Relaxed structures: Fm-3m Au(111) on F-43m BeTe(111)A

7 cells of Au(111) on 4 of BeTe(111)A, with [12-3] along [10-1]; the film is strained by +3.8% and +3.8% in the plane and −4.9% along its normal. The learned potential PET-MAD placed the film on the substrate, for up to three pairs of terminations. DFT then relaxed up to 6 Å on each side of the interface, with the rest of the substrate held and the rest of the film rigid, and the same atoms of each slab alone.

The interface (35 Au, 28 Be and 28 Te atoms), relaxed in r2SCAN+rVV10:
91
Lattice="7.983 0 0 3.9915 6.9135 0 0 0 46.08" pbc="T T F"
Te 4.024 2.319 6.782
Te 7.959 2.319 6.774
Te 5.99 5.726 6.773
Be 0.465 0.265 7.833
Be 3.533 0.262 7.833
Be 1.997 2.925 7.834
Be 5.993 3.457 7.78
Te 5.988 3.458 10.208
Te 9.98 3.473 10.182
Te 7.998 6.908 10.184
Te 11.963 6.907 10.181
Be 1.995 1.154 11.008
Be 5.987 1.173 10.993
Be 4.008 4.602 10.994
Be 7.966 4.602 10.993
Te 1.996 1.152 13.438
Te 5.987 1.152 13.438
Te 3.991 4.609 13.438
Te 7.983 4.609 13.438
Be 3.991 2.304 14.253
Be 7.983 2.304 14.253
Be 5.987 5.761 14.253
Be 9.979 5.761 14.253
Te 3.991 2.304 16.698
Te 7.983 2.304 16.698
Te 5.987 5.761 16.698
Te 9.979 5.761 16.698
Be 0 0 17.512
Be 3.991 0 17.512
Be 1.996 3.457 17.512
Be 5.987 3.457 17.512
Te 0 0 19.957
Te 3.991 0 19.957
Te 1.996 3.457 19.957
Te 5.987 3.457 19.957
Be 1.996 1.152 20.771
Be 5.987 1.152 20.771
Be 3.991 4.609 20.771
Be 7.983 4.609 20.771
Te 1.996 1.152 23.216
Te 5.987 1.152 23.216
Te 3.991 4.609 23.216
Te 7.983 4.609 23.216
Be 7.99 2.317 23.957
Be 9.972 5.753 23.969
Be 3.99 2.309 24.098
Be 5.993 5.76 24.07
Te 7.988 2.352 26.356
Te 9.941 5.734 26.376
Te 3.985 2.313 26.62
Te 5.995 5.758 26.562
Be 7.93 0.034 27.017
Be 6.036 3.441 27.413
Be 9.925 3.483 27.385
Be 8.022 6.893 27.422
Te 7.402 0.387 29.329
Au 6.668 3.017 29.61
Au 9.242 3.893 29.562
Au 8.735 6.607 29.645
Au 1.771 1.29 30.146
Au 6.356 5.563 30.116
Au 4.185 2.281 30.217
Au 3.638 4.875 30.379
Au 7.936 4.241 32.334
Au 3.405 0.326 32.398
Au 10.109 6.251 32.444
Au 8.399 1.302 32.547
Au 5.766 2.305 32.484
Au 2.684 3.243 32.473
Au 5.144 5.276 32.583
Au 5.068 0.643 34.729
Au 2.217 1.631 34.729
Au 7.349 2.618 34.729
Au 4.498 3.606 34.729
Au 9.63 4.594 34.729
Au 6.779 5.581 34.729
Au 3.928 6.569 34.729
Au 6.779 0.976 36.983
Au 3.928 1.963 36.983
Au 9.06 2.951 36.983
Au 6.209 3.939 36.983
Au 3.358 4.926 36.983
Au 8.49 5.914 36.983
Au 5.639 6.902 36.983
Au 3.359 0.318 39.277
Au 8.491 1.305 39.277
Au 5.64 2.293 39.277
Au 2.789 3.28 39.277
Au 7.921 4.268 39.277
Au 5.07 5.256 39.277
Au 10.202 6.243 39.277

The slab of F-43m BeTe(111)A alone (28 Be and 28 Te atoms), relaxed in r2SCAN+rVV10:
56
Lattice="7.983 0 0 3.9915 6.9135 0 0 0 35.84" pbc="T T F"
Te 4.024 2.319 6.633
Te 7.959 2.319 6.626
Te 5.99 5.726 6.625
Be 5.993 3.457 7.632
Be 0.465 0.265 7.685
Be 3.533 0.262 7.684
Be 1.997 2.925 7.686
Te 9.98 3.473 10.034
Te 7.998 6.908 10.035
Te 11.963 6.907 10.032
Te 5.988 3.458 10.059
Be 5.987 1.173 10.845
Be 4.008 4.602 10.845
Be 7.966 4.602 10.845
Be 1.995 1.154 10.859
Te 1.996 1.152 13.29
Te 5.987 1.152 13.29
Te 3.991 4.609 13.29
Te 7.983 4.609 13.29
Be 3.991 2.304 14.105
Be 7.983 2.304 14.105
Be 5.987 5.761 14.105
Be 9.979 5.761 14.105
Te 3.991 2.304 16.549
Te 7.983 2.304 16.549
Te 5.987 5.761 16.549
Te 9.979 5.761 16.549
Be 0 0 17.364
Be 3.991 0 17.364
Be 1.996 3.457 17.364
Be 5.987 3.457 17.364
Te 0 0 19.808
Te 3.991 0 19.808
Te 1.996 3.457 19.808
Te 5.987 3.457 19.808
Be 1.996 1.152 20.623
Be 5.987 1.152 20.623
Be 3.991 4.609 20.623
Be 7.983 4.609 20.623
Te 1.996 1.152 23.067
Te 5.987 1.152 23.067
Te 3.991 4.609 23.067
Te 7.983 4.609 23.067
Be 7.999 2.314 23.715
Be 3.992 2.313 23.883
Be 9.986 5.758 23.883
Be 5.958 5.745 24.047
Te 8.05 2.347 26.059
Te 4.05 2.283 26.373
Te 9.986 5.829 26.375
Be 2.031 3.481 26.553
Te 5.831 5.675 26.677
Be 7.855 6.844 26.721
Be 7.769 0.39 27.438
Be 6.214 3.092 27.433
Te 6.761 1.61 29.225

The strained slab of Fm-3m Au(111) alone (35 Au atoms), relaxed in r2SCAN+rVV10:
35
Lattice="7.983 0 0 3.9915 6.9135 0 0 0 22.4" pbc="T T F"
Au 1.587 0.017 6.686
Au 6.719 1.005 6.686
Au 3.868 1.992 6.686
Au 9 2.98 6.686
Au 6.149 3.968 6.686
Au 3.298 4.955 6.686
Au 8.43 5.943 6.686
Au 3.299 0.339 8.953
Au 8.431 1.326 8.953
Au 5.58 2.314 8.953
Au 2.729 3.302 8.953
Au 7.861 4.289 8.953
Au 5.01 5.277 8.953
Au 10.142 6.265 8.953
Au 5.018 0.663 11.198
Au 2.167 1.65 11.198
Au 7.298 2.638 11.198
Au 4.447 3.626 11.198
Au 9.579 4.613 11.198
Au 6.728 5.601 11.198
Au 3.877 6.589 11.198
Au 1.597 0.008 13.451
Au 6.729 0.995 13.451
Au 3.878 1.983 13.451
Au 9.01 2.971 13.451
Au 6.159 3.958 13.451
Au 3.308 4.946 13.451
Au 8.44 5.934 13.451
Au 3.309 0.337 15.745
Au 8.441 1.325 15.745
Au 5.59 2.313 15.745
Au 2.739 3.3 15.745
Au 7.871 4.288 15.745
Au 5.02 5.276 15.745
Au 10.152 6.263 15.745
